Relaxed crystal structures

Ti3Ir3Al2 (P4/mmm), relaxed in r2SCAN:
{"group": "P4/mmm", "cell": {"a": 2.92, "c": 13.963}, "sites": [["Ti", "1a", 0, 0, 0], ["Al", "2h", 0.5, 0.5, 0.1404], ["Ir", "2g", 0, 0, 0.2519], ["Ti", "2h", 0.5, 0.5, 0.3749], ["Ir", "1b", 0, 0, 0.5]]}

Ti3Ir3Al2 (P4/mmm), relaxed in PBEsol:
{"group": "P4/mmm", "cell": {"a": 2.9, "c": 13.924}, "sites": [["Ti", "1a", 0, 0, 0], ["Al", "2h", 0.5, 0.5, 0.1394], ["Ir", "2g", 0, 0, 0.2524], ["Ti", "2h", 0.5, 0.5, 0.3752], ["Ir", "1b", 0, 0, 0.5]]}

CaTi2Ir2 (I4/mmm), relaxed in r2SCAN:
{"group": "I4/mmm", "cell": {"a": 4.226, "c": 10.849}, "sites": [["Ca", "2a", 0, 0, 0], ["Ti", "4d", 0, 0.5, 0.25], ["Ir", "4e", 0, 0, 0.3801]]}

DyTi2Ir2 (I4/mmm), relaxed in r2SCAN:
{"group": "I4/mmm", "cell": {"a": 4.225, "c": 10.705}, "sites": [["Dy", "2a", 0, 0, 0], ["Ti", "4d", 0, 0.5, 0.25], ["Ir", "4e", 0, 0, 0.3806]]}

TiIrZn (Pnma), relaxed in r2SCAN:
{"group": "Pnma", "cell": {"a": 5.295, "b": 4.208, "c": 7.938}, "sites": [["Ti", "4c", 0.0917, 0.25, 0.6452], ["Zn", "4c", 0.1314, 0.25, 0.0025], ["Ir", "4c", 0.1951, 0.25, 0.3293]]}
